Relaxed structures from a DFT study of a free-standing (100) film of 6 cation layers cut from antipolar orthorhombic (Pbca) HfO2; indexed on a 10.0 × 5.2 × 5.0 Å cell, 2×1 cell, bare

They can include metastable forms, forms that only their symmetry keeps from distorting, and reference structures, such as a clean host or a free molecule. Many lattices were held, and may come from another functional. Learned potentials proposed many of the starting structures, and made any amorphous part.

A film (24 Hf and 48 O atoms), relaxed in r2SCAN+rVV10:
72
Lattice="10.0831 0 0 0 5.2154 0 0 0 29" pbc="T T F"
O 2.13 0.721 6.984
O 4.984 0.72 7.047
O 9.977 3.745 7.21
O 7.171 3.617 7.407
Hf 3.488 1.668 7.979
Hf 1.158 4.803 8.252
Hf 6.223 5.085 8.287
Hf 8.733 2.9 8.449
O 2.352 3.197 8.829
O 0.018 1.264 9.147
O 7.53 1.258 9.151
O 4.962 1.458 9.476
O 2.568 0.619 9.553
O 5.04 4.03 9.585
O 0.009 3.846 9.862
O 7.595 3.991 9.861
Hf 1.366 2.291 10.565
Hf 6.272 2.544 10.595
Hf 8.841 0.225 10.661
Hf 4.1 0.113 10.863
O 0.571 0.691 11.623
O 3.178 1.985 11.59
O 8.181 1.992 11.551
O 5.804 0.834 11.731
O 5.515 3.497 12.24
O 0.683 3.224 12.371
O 3.047 4.547 12.381
O 8.245 4.59 12.457
Hf 8.887 2.774 13.282
Hf 1.245 5.003 13.323
Hf 3.766 2.804 13.358
Hf 6.368 5.055 13.414
O 10.069 1.239 14.302
O 2.508 1.349 14.258
O 5.033 1.28 14.273
O 7.56 1.391 14.274
O 7.566 3.822 14.726
O 0.01 3.933 14.727
O 2.535 3.864 14.742
O 5.057 3.975 14.698
Hf 8.758 0.158 15.586
Hf 1.277 2.409 15.642
Hf 3.798 0.21 15.677
Hf 6.238 2.44 15.717
O 6.88 0.623 16.543
O 1.995 0.666 16.619
O 4.359 1.989 16.629
O 9.61 1.717 16.76
O 9.321 4.379 17.269
O 1.865 3.228 17.41
O 6.945 3.221 17.448
O 4.471 4.523 17.377
Hf 0.942 5.1 18.137
Hf 6.285 4.988 18.339
Hf 8.853 2.67 18.405
Hf 3.677 2.922 18.435
O 7.53 1.222 19.139
O 5.034 1.368 19.138
O 0.002 1.184 19.415
O 2.474 4.594 19.447
O 0.081 3.755 19.524
O 7.595 3.955 19.849
O 5.024 3.949 19.853
O 2.69 2.016 20.171
Hf 6.393 2.313 20.551
Hf 8.903 0.128 20.713
Hf 3.885 0.411 20.748
Hf 1.554 3.545 21.022
O 7.955 1.597 21.593
O 5.149 1.468 21.79
O 0.058 4.494 21.953
O 2.912 4.493 22.016

A film (24 Hf and 48 O atoms), relaxed in r2SCAN+rVV10:
72
Lattice="10.0831 0 0 0 5.2154 0 0 0 28.9" pbc="T T F"
O 2.126 0.725 7.006
O 4.979 0.721 7.069
O 9.973 3.751 7.228
O 7.165 3.62 7.422
Hf 3.484 1.672 8
Hf 1.153 4.807 8.273
Hf 6.217 5.085 8.308
Hf 8.727 2.903 8.464
O 2.348 3.201 8.853
O 0.013 1.269 9.162
O 7.526 1.26 9.17
O 4.955 1.461 9.498
O 2.563 0.624 9.572
O 5.036 4.029 9.608
O 0.003 3.847 9.881
O 7.591 3.991 9.876
Hf 1.358 2.295 10.584
Hf 6.271 2.542 10.617
Hf 8.833 0.23 10.678
Hf 4.094 0.113 10.881
O 0.568 0.689 11.631
O 3.168 1.978 11.617
O 8.179 1.995 11.58
O 5.81 0.819 11.738
O 5.516 3.478 12.269
O 0.677 3.224 12.401
O 3.049 4.541 12.403
O 8.237 4.588 12.464
Hf 8.88 2.788 13.312
Hf 1.238 5.015 13.336
Hf 3.756 2.791 13.381
Hf 6.374 5.046 13.428
O 10.057 1.239 14.301
O 2.496 1.342 14.296
O 5.03 1.255 14.275
O 7.554 1.39 14.299
O 5.057 3.957 14.718
O 7.574 3.847 14.753
O 2.523 3.865 14.757
O 0.002 3.977 14.752
Hf 1.213 2.44 15.646
Hf 3.782 0.177 15.674
Hf 8.779 0.209 15.67
Hf 6.274 2.43 15.699
O 6.895 0.637 16.609
O 4.376 1.957 16.578
O 9.413 1.964 16.621
O 1.968 0.707 16.688
O 1.8 3.245 17.381
O 6.947 3.256 17.433
O 4.467 4.484 17.389
O 9.435 4.587 17.44
Hf 3.702 2.781 18.335
Hf 1.161 5.144 18.321
Hf 8.798 2.868 18.396
Hf 6.289 5.001 18.388
O 5.058 1.295 19.125
O 7.58 1.309 19.232
O 0.005 1.456 19.199
O 2.527 4.161 19.406
O 2.566 1.488 19.726
O 4.974 3.843 19.901
O 0.003 4.001 19.932
O 7.541 4.003 19.851
Hf 6.21 2.235 20.613
Hf 8.936 0.496 20.677
Hf 1.391 2.777 20.826
Hf 3.682 5.214 20.801
O 4.802 1.345 21.702
O 0.359 1.362 21.714
O 7.615 1.442 21.757
O 2.567 3.979 21.894

A film (24 Hf and 48 O atoms), relaxed in r2SCAN+rVV10:
72
Lattice="10.0831 0 0 0 5.2154 0 0 0 28.7" pbc="T T F"
O 2.481 1.252 6.976
O 7.513 3.781 7.111
O 0.243 3.891 7.169
O 4.687 3.866 7.157
Hf 3.658 2.452 8.048
Hf 1.367 0.017 8.069
Hf 6.193 4.726 8.194
Hf 8.92 2.993 8.255
O 5.043 1.22 8.934
O 7.589 1.221 9.021
O 0.073 1.386 8.964
O 2.484 3.745 9.15
O 2.52 1.074 9.465
O 7.55 3.913 9.635
O 5.041 3.761 9.672
O 10.07 3.929 9.748
Hf 3.882 0.076 10.546
Hf 8.839 0.225 10.48
Hf 1.342 2.448 10.538
Hf 6.335 2.352 10.476
O 5.696 0.628 11.42
O 8.181 1.966 11.447
O 0.58 0.74 11.47
O 3.239 1.968 11.5
O 3.08 4.508 12.18
O 8.229 4.584 12.249
O 5.717 3.249 12.255
O 0.666 3.266 12.303
Hf 3.827 2.77 13.228
Hf 8.85 2.807 13.181
Hf 6.357 5.007 13.194
Hf 1.259 5.058 13.188
O 5.045 1.223 14.1
O 10.064 1.265 14.13
O 2.514 1.351 14.133
O 7.554 1.374 14.123
O 2.54 3.883 14.567
O 7.583 3.86 14.576
O 0.009 4.011 14.6
O 5.073 3.969 14.569
Hf 3.795 0.175 15.512
Hf 8.78 0.226 15.506
Hf 6.288 2.426 15.519
Hf 1.228 2.463 15.471
O 4.389 1.967 16.397
O 9.42 1.985 16.444
O 6.908 0.649 16.451
O 1.974 0.726 16.52
O 1.816 3.266 17.2
O 4.474 4.494 17.23
O 6.956 3.267 17.253
O 9.442 4.606 17.28
Hf 3.712 2.786 18.161
Hf 8.803 2.881 18.223
Hf 6.298 5.008 18.22
Hf 1.173 5.158 18.154
O 5.067 1.305 18.952
O 0.014 1.473 19.027
O 7.588 1.32 19.064
O 2.534 4.16 19.235
O 2.569 1.488 19.549
O 4.981 3.849 19.736
O 7.548 4.011 19.678
O 0.011 4.014 19.766
Hf 6.216 2.241 20.445
Hf 8.944 0.507 20.505
Hf 3.687 0.002 20.631
Hf 1.396 2.783 20.652
O 4.806 1.348 21.529
O 0.366 1.37 21.543
O 7.621 1.448 21.589
O 2.571 3.984 21.724
